Relaxed structures from a DFT study of the etch step (*Si)3Si• + SF6(g) → (*Si)3SiF + SF5(g) (the dangling bond taking F from SF6) on Si(111), with one H on each top Si atom

They can include metastable forms, forms that only their symmetry keeps from distorting, and reference structures, such as a clean host or a free molecule. Many lattices were held, and may come from another functional. Learned potentials proposed many of the starting structures, and made any amorphous part.

A slab (6 F, 17 H, 1 S and 54 Si atoms, net moment 1 μB), relaxed in r2SCAN+rVV10 with the first 27 atoms held:
78
Lattice="11.531 0 0 -5.7655 9.9861 0 0 0 27.5" pbc="T T F"
H 1.922 1.11 6
H 5.765 1.11 6
H 9.609 1.11 6
H 0 4.438 6
H 3.844 4.438 6
H 7.687 4.438 6
H -1.922 7.767 6
H 1.922 7.767 6
H 5.766 7.767 6
Si 1.922 1.11 7.496
Si 5.765 1.11 7.496
Si 9.609 1.11 7.496
Si 0 4.438 7.496
Si 3.844 4.438 7.496
Si 7.687 4.438 7.496
Si -1.922 7.767 7.496
Si 1.922 7.767 7.496
Si 5.766 7.767 7.496
Si 0 0 8.28
Si 3.844 0 8.28
Si 7.687 0 8.28
Si -1.922 3.329 8.28
Si 1.922 3.329 8.28
Si 5.766 3.329 8.28
Si -3.844 6.657 8.28
Si 0 6.657 8.28
Si 3.844 6.657 8.28
Si 0 0 10.627
Si 7.688 0.002 10.629
Si 1.922 3.328 10.631
Si 5.765 3.329 10.633
Si 9.608 3.327 10.629
Si -3.841 6.659 10.625
Si 0 6.658 10.623
Si 3.844 6.657 10.631
Si -1.922 9.984 10.625
Si 0 2.218 11.414
Si 3.844 2.215 11.414
Si 7.687 2.22 11.422
Si -1.92 5.548 11.406
Si 1.921 5.549 11.412
Si 5.769 5.549 11.414
Si -3.843 8.876 11.411
Si 0.001 8.875 11.405
Si 3.845 8.877 11.414
Si 0 2.218 13.764
Si 3.845 2.211 13.773
Si 7.688 2.22 13.776
Si -1.917 5.549 13.752
Si 1.918 5.551 13.769
Si 5.774 5.552 13.773
Si -3.841 8.876 13.761
Si 0.002 8.873 13.751
Si 3.845 8.877 13.764
Si 3.845 4.438 14.449
Si 1.92 1.106 14.527
Si 5.767 1.098 14.523
Si 9.612 1.108 14.529
Si -0.002 4.436 14.525
Si 7.699 4.443 14.525
Si -1.917 7.765 14.519
Si 1.923 7.771 14.525
Si 5.768 7.772 14.527
H 1.917 1.102 16.023
H 5.757 1.057 16.015
H 9.616 1.106 16.025
H -0.011 4.439 16.02
H 7.727 4.471 16.017
H -1.913 7.763 16.014
H 1.916 7.777 16.02
H 5.771 7.776 16.023
F 5.467 3.49 17.467
F 7.359 2.383 17.876
F 5.441 1.675 18.759
S 6.235 3.034 18.768
F 7.028 4.394 18.774
F 5.111 3.685 19.656
F 7.001 2.581 20.065

A slab (6 F, 17 H, 1 S and 54 Si atoms, net moment 1 μB), relaxed in r2SCAN+rVV10 with the first 27 atoms held:
78
Lattice="11.531 0 0 -5.7655 9.9861 0 0 0 27.5" pbc="T T F"
H 1.922 1.11 6
H 5.765 1.11 6
H 9.609 1.11 6
H 0 4.438 6
H 3.844 4.438 6
H 7.687 4.438 6
H -1.922 7.767 6
H 1.922 7.767 6
H 5.766 7.767 6
Si 1.922 1.11 7.496
Si 5.765 1.11 7.496
Si 9.609 1.11 7.496
Si 0 4.438 7.496
Si 3.844 4.438 7.496
Si 7.687 4.438 7.496
Si -1.922 7.767 7.496
Si 1.922 7.767 7.496
Si 5.766 7.767 7.496
Si 0 0 8.28
Si 3.844 0 8.28
Si 7.687 0 8.28
Si -1.922 3.329 8.28
Si 1.922 3.329 8.28
Si 5.766 3.329 8.28
Si -3.844 6.657 8.28
Si 0 6.657 8.28
Si 3.844 6.657 8.28
Si 0.001 -0.001 10.627
Si 7.688 0.001 10.629
Si -1.922 3.328 10.629
Si 1.921 3.327 10.627
Si 5.768 3.327 10.628
Si -3.842 6.658 10.628
Si -0.002 6.659 10.627
Si 3.844 6.659 10.627
Si -1.921 9.985 10.628
Si 0 2.218 11.414
Si 3.845 2.22 11.41
Si 7.689 2.218 11.42
Si -1.921 5.546 11.414
Si 1.923 5.547 11.405
Si 5.766 5.546 11.408
Si -3.843 8.876 11.416
Si 0.002 8.877 11.414
Si 3.845 8.878 11.414
Si 0.001 2.218 13.764
Si 3.846 2.206 13.762
Si 7.688 2.219 13.772
Si -1.92 5.548 13.763
Si 1.913 5.553 13.755
Si 5.779 5.553 13.759
Si -3.842 8.876 13.766
Si 0.001 8.875 13.763
Si 3.845 8.877 13.764
Si 1.92 1.108 14.53
Si 5.769 1.103 14.532
Si 9.611 1.108 14.528
Si 0 4.435 14.526
Si 3.845 4.439 14.478
Si 7.695 4.438 14.532
Si -1.92 7.766 14.527
Si 1.924 7.769 14.526
Si 5.766 7.769 14.528
H 1.924 1.108 16.024
H 5.759 1.09 16.025
H 9.615 1.106 16.023
H 0.004 4.44 16.02
H 7.699 4.455 16.024
H -1.919 7.765 16.022
H 1.923 7.762 16.02
H 5.768 7.763 16.023
F 3.832 4.451 16.109
F 6.293 3.02 17.96
F 4.151 2.366 18.451
S 4.975 3.757 18.57
F 5.78 5.164 18.594
F 3.645 4.504 19.096
F 5.417 3.425 20.018

A slab (6 F, 17 H, 1 S and 54 Si atoms, net moment 1 μB), relaxed in r2SCAN+rVV10 with the first 27 atoms held:
78
Lattice="11.531 0 0 -5.7655 9.9861 0 0 0 27.5" pbc="T T F"
H 1.922 1.11 6
H 5.765 1.11 6
H 9.609 1.11 6
H 0 4.438 6
H 3.844 4.438 6
H 7.687 4.438 6
H -1.922 7.767 6
H 1.922 7.767 6
H 5.766 7.767 6
Si 1.922 1.11 7.496
Si 5.765 1.11 7.496
Si 9.609 1.11 7.496
Si 0 4.438 7.496
Si 3.844 4.438 7.496
Si 7.687 4.438 7.496
Si -1.922 7.767 7.496
Si 1.922 7.767 7.496
Si 5.766 7.767 7.496
Si 0 0 8.28
Si 3.844 0 8.28
Si 7.687 0 8.28
Si -1.922 3.329 8.28
Si 1.922 3.329 8.28
Si 5.766 3.329 8.28
Si -3.844 6.657 8.28
Si 0 6.657 8.28
Si 3.844 6.657 8.28
Si 0 0 10.627
Si 7.688 0.001 10.629
Si 1.923 3.328 10.631
Si 5.765 3.329 10.633
Si 9.608 3.327 10.629
Si -3.842 6.658 10.625
Si -0.001 6.657 10.622
Si 3.845 6.656 10.631
Si -1.922 9.983 10.625
Si 0 2.218 11.413
Si 3.844 2.214 11.414
Si 7.687 2.219 11.421
Si -1.92 5.547 11.406
Si 1.92 5.549 11.41
Si 5.77 5.549 11.415
Si -3.843 8.876 11.411
Si 0.001 8.874 11.405
Si 3.845 8.876 11.413
Si 0 2.218 13.764
Si 3.844 2.209 13.772
Si 7.687 2.218 13.775
Si -1.919 5.548 13.753
Si 1.914 5.551 13.767
Si 5.774 5.551 13.774
Si -3.842 8.875 13.761
Si 0.001 8.872 13.751
Si 3.845 8.876 13.763
Si 3.842 4.438 14.44
Si 1.919 1.105 14.528
Si 5.767 1.097 14.524
Si 9.611 1.108 14.528
Si -0.003 4.436 14.525
Si 7.698 4.44 14.527
Si -1.919 7.765 14.519
Si 1.922 7.77 14.525
Si 5.767 7.771 14.528
H 1.918 1.102 16.023
H 5.758 1.06 16.016
H 9.615 1.105 16.024
H -0.01 4.439 16.02
H 7.726 4.463 16.019
H -1.914 7.763 16.014
H 1.915 7.775 16.02
H 5.77 7.775 16.024
F 5.419 3.549 17.421
F 7.26 2.404 17.937
F 5.282 1.737 18.71
S 6.102 3.08 18.765
F 6.923 4.423 18.815
F 4.945 3.756 19.59
F 6.783 2.612 20.103

A slab (6 F, 17 H, 1 S and 54 Si atoms, net moment 1 μB), relaxed in r2SCAN+rVV10 with the first 27 atoms held:
78
Lattice="11.531 0 0 -5.7655 9.9861 0 0 0 27.5" pbc="T T F"
H 1.922 1.11 6
H 5.765 1.11 6
H 9.609 1.11 6
H 0 4.438 6
H 3.844 4.438 6
H 7.687 4.438 6
H -1.922 7.767 6
H 1.922 7.767 6
H 5.766 7.767 6
Si 1.922 1.11 7.496
Si 5.765 1.11 7.496
Si 9.609 1.11 7.496
Si 0 4.438 7.496
Si 3.844 4.438 7.496
Si 7.687 4.438 7.496
Si -1.922 7.767 7.496
Si 1.922 7.767 7.496
Si 5.766 7.767 7.496
Si 0 0 8.28
Si 3.844 0 8.28
Si 7.687 0 8.28
Si -1.922 3.329 8.28
Si 1.922 3.329 8.28
Si 5.766 3.329 8.28
Si -3.844 6.657 8.28
Si 0 6.657 8.28
Si 3.844 6.657 8.28
Si -1.922 3.327 10.628
Si 1.922 3.328 10.631
Si 5.765 3.328 10.632
Si -3.841 6.657 10.625
Si -0.003 6.659 10.624
Si 3.845 6.655 10.631
Si -5.765 9.985 10.627
Si -1.923 9.981 10.624
Si 1.923 9.985 10.628
Si 0.001 2.217 11.413
Si 3.844 2.211 11.409
Si 7.688 2.217 11.413
Si -1.921 5.546 11.41
Si 1.917 5.55 11.41
Si 5.771 5.548 11.415
Si -3.843 8.874 11.412
Si 0 8.876 11.411
Si 3.845 8.874 11.413
Si 0.001 2.216 13.763
Si 3.843 2.205 13.763
Si 7.689 2.216 13.763
Si -1.921 5.546 13.759
Si 5.774 5.548 13.773
Si 1.914 5.551 13.765
Si -3.843 8.873 13.762
Si -0.001 8.876 13.76
Si 3.846 8.874 13.764
Si 3.841 4.431 14.425
Si 1.919 1.104 14.528
Si 5.769 1.106 14.527
Si 9.611 1.106 14.525
Si -0.002 4.434 14.526
Si 7.695 4.433 14.528
Si -1.92 7.764 14.524
Si 1.922 7.77 14.525
Si 5.768 7.767 14.531
H 1.922 1.105 16.024
H 5.768 1.105 16.023
H 9.611 1.107 16.02
H -0.004 4.435 16.022
H 7.712 4.431 16.022
H -1.922 7.762 16.019
H 1.911 7.78 16.019
H 5.775 7.775 16.027
F 3.68 6.197 17.532
F 5.419 4.806 17.606
F 3.368 4.049 18.034
S 4.27 5.206 18.608
F 5.172 6.363 19.177
F 3.122 5.608 19.606
F 4.858 4.216 19.679

A slab (6 F, 17 H, 1 S and 54 Si atoms, net moment 1 μB), relaxed in r2SCAN+rVV10 with the first 27 atoms held:
78
Lattice="11.531 0 0 -5.7655 9.9861 0 0 0 27.5" pbc="T T F"
H 1.922 1.11 6
H 5.765 1.11 6
H 9.609 1.11 6
H 0 4.438 6
H 3.844 4.438 6
H 7.687 4.438 6
H -1.922 7.767 6
H 1.922 7.767 6
H 5.766 7.767 6
Si 1.922 1.11 7.496
Si 5.765 1.11 7.496
Si 9.609 1.11 7.496
Si 0 4.438 7.496
Si 3.844 4.438 7.496
Si 7.687 4.438 7.496
Si -1.922 7.767 7.496
Si 1.922 7.767 7.496
Si 5.766 7.767 7.496
Si 0 0 8.28
Si 3.844 0 8.28
Si 7.687 0 8.28
Si -1.922 3.329 8.28
Si 1.922 3.329 8.28
Si 5.766 3.329 8.28
Si -3.844 6.657 8.28
Si 0 6.657 8.28
Si 3.844 6.657 8.28
Si 0 0 10.627
Si 7.689 0.001 10.628
Si 1.922 3.328 10.631
Si 5.765 3.329 10.632
Si 9.609 3.326 10.628
Si -3.842 6.658 10.625
Si 0 6.657 10.621
Si 3.845 6.656 10.631
Si -1.922 9.983 10.625
Si 0.001 2.218 11.415
Si 3.844 2.214 11.413
Si 7.687 2.218 11.419
Si -1.919 5.547 11.405
Si 1.921 5.549 11.412
Si 5.77 5.549 11.416
Si -3.843 8.876 11.412
Si 0.002 8.873 11.404
Si 3.845 8.876 11.415
Si 0.004 8.87 13.75
Si 0.001 2.217 13.767
Si 3.846 2.21 13.769
Si 7.688 2.218 13.772
Si -1.916 5.547 13.751
Si 1.921 5.547 13.767
Si 5.774 5.55 13.774
Si -3.84 8.875 13.762
Si 3.846 8.876 13.766
Si 1.922 1.106 14.529
Si 5.768 1.095 14.52
Si 9.61 1.108 14.531
Si 0 4.436 14.524
Si 3.846 4.435 14.458
Si 7.701 4.441 14.524
Si -1.917 7.764 14.518
Si 1.924 7.767 14.524
Si 5.769 7.77 14.529
H 1.926 1.104 16.025
H 5.76 1.053 16.011
H 9.605 1.111 16.026
H -0.007 4.442 16.019
H 7.736 4.466 16.015
H -1.911 7.763 16.013
H 1.916 7.772 16.02
H 5.772 7.775 16.025
F 5.54 3.491 17.426
F 7.381 2.321 17.888
F 5.414 1.672 18.705
S 6.251 3.004 18.747
F 7.088 4.337 18.785
F 5.122 3.688 19.603
F 6.959 2.518 20.065
